Relaxed crystal structures

Cs2SnTe3 (C2/m), relaxed in HSE06:
{"group": "C2/m", "cell": {"a": 16.022, "b": 8.065, "c": 11.454, "beta": 124.69}, "sites": [["Cs", "4i", 0.3181, 0.5, 0.1824], ["Cs", "4i", 0.0908, 0.5, 0.3777], ["Sn", "4i", 0.1215, 0, 0.1854], ["Te", "4i", 0.3038, 0, 0.2236], ["Te", "4i", 0.115, 0, 0.4154], ["Te", "4g", 0, 0.258, 0]]}

Cs2SnTe3 (P-1), relaxed in HSE06:
{"group": "P-1", "cell": {"a": 7.997, "b": 8.773, "c": 10.118, "alpha": 74.19, "beta": 71.02, "gamma": 66.3}, "sites": [["Cs", "2i", 0.1003, 0.1981, 0.1187], ["Cs", "2i", 0.348, 0.5379, 0.3168], ["Sn", "2i", 0.3659, 0.0583, 0.6837], ["Te", "2i", 0.1674, 0.3821, 0.7184], ["Te", "2i", 0.2691, 0.9632, 0.4804], ["Te", "2i", 0.3756, 0.8168, 0.9153]]}

Cs2GeTe3 (P-1), relaxed in HSE06:
{"group": "P-1", "cell": {"a": 7.935, "b": 8.624, "c": 10.076, "alpha": 73.88, "beta": 69.43, "gamma": 65.31}, "sites": [["Cs", "2i", 0.0947, 0.1961, 0.1254], ["Cs", "2i", 0.3356, 0.5498, 0.3204], ["Ge", "2i", 0.3741, 0.0542, 0.6793], ["Te", "2i", 0.1814, 0.3647, 0.721], ["Te", "2i", 0.2756, 0.9741, 0.4875], ["Te", "2i", 0.3823, 0.8243, 0.8999]]}

Cs2TlSbTe3 (P213), relaxed in HSE06:
{"group": "P2_13", "cell": {"a": 10.899}, "sites": [["Cs", "4a", 0.0517, 0.0517, 0.0517], ["Cs", "4a", 0.8076, 0.8076, 0.8076], ["Tl", "4a", 0.585, 0.585, 0.585], ["Sb", "4a", 0.274, 0.274, 0.274], ["Te", "12b", 0.0472, 0.2102, 0.3736]]}

Rb2SnTe3 (P-1), relaxed in HSE06:
{"group": "P-1", "cell": {"a": 7.62, "b": 8.388, "c": 9.811, "alpha": 75.94, "beta": 74.68, "gamma": 67.64}, "sites": [["Rb", "2i", 0.1256, 0.2042, 0.0961], ["Rb", "2i", 0.3547, 0.5269, 0.3215], ["Sn", "2i", 0.3543, 0.0602, 0.6826], ["Te", "2i", 0.1595, 0.398, 0.7114], ["Te", "2i", 0.2676, 0.962, 0.4581], ["Te", "2i", 0.3596, 0.8097, 0.9153]]}

K2TlSbTe3 (P213), relaxed in PBEsol:
{"group": "P2_13", "cell": {"a": 10.03}, "sites": [["K", "4a", 0.0639, 0.0639, 0.0639], ["K", "4a", 0.8082, 0.8082, 0.8082], ["Tl", "4a", 0.5889, 0.5889, 0.5889], ["Sb", "4a", 0.2902, 0.2902, 0.2902], ["Te", "12b", 0.0349, 0.2254, 0.3876]]}

Rb2AgSbTe4 (I-42m), relaxed in HSE06:
{"group": "I-42m", "cell": {"a": 8.967, "c": 7.473}, "sites": [["Rb", "4c", 0, 0.5, 0], ["Ag", "2b", 0, 0, 0.5], ["Sb", "2a", 0, 0, 0], ["Te", "8i", 0.1671, 0.1671, 0.2302]]}

Cs2Te3 (Cmc21), relaxed in PBEsol:
{"group": "Cmc2_1", "cell": {"a": 8.336, "b": 12.181, "c": 8.367}, "sites": [["Cs", "4a", 0, 0.417, 0.15], ["Cs", "4a", 0, 0.0849, 0.3653], ["Te", "4a", 0, 0.2235, 0.7974], ["Te", "8b", 0.2585, 0.1723, 1.0064]]}

Cs2Te2Se (Cc), relaxed in PBEsol:
{"group": "Cc", "cell": {"a": 8.138, "b": 11.887, "c": 8.25, "beta": 90.93}, "sites": [["Cs", "4a", 0, 0.4197, 0.15], ["Cs", "4a", 0.9767, 0.0895, 0.3557], ["Te", "4a", 0.9699, 0.2248, 0.7944], ["Te", "4a", 0.2406, 0.164, 1.002], ["Se", "4a", 0.7347, 0.1788, 0.9914]]}

Cs2Te3 (Cmc21), relaxed in HSE06:
{"group": "Cmc2_1", "cell": {"a": 8.729, "b": 12.383, "c": 8.794}, "sites": [["Cs", "4a", 0, 0.4146, 0.15], ["Cs", "4a", 0, 0.0931, 0.3684], ["Te", "4a", 0, 0.2139, 0.8119], ["Te", "8b", 0.2454, 0.1665, 0.9997]]}

Cs2Te3 (Pnma), relaxed in HSE06:
{"group": "Pnma", "cell": {"a": 16.173, "b": 11.345, "c": 5.158}, "sites": [["Cs", "8d", 0.123, 0.5334, 0.2905], ["Te", "4c", 0.1253, 0.25, 0.8838], ["Te", "4c", 0.2584, 0.25, 0.2264], ["Te", "4c", 0.9846, 0.25, 0.1947]]}

Cs2Te3 (Immm), relaxed in HSE06:
{"group": "Immm", "cell": {"a": 4.426, "b": 8.917, "c": 11.214}, "sites": [["Cs", "4i", 0, 0, 0.2932], ["Te", "2b", 0, 0.5, 0.5], ["Te", "4g", 0, 0.2359, 0]]}
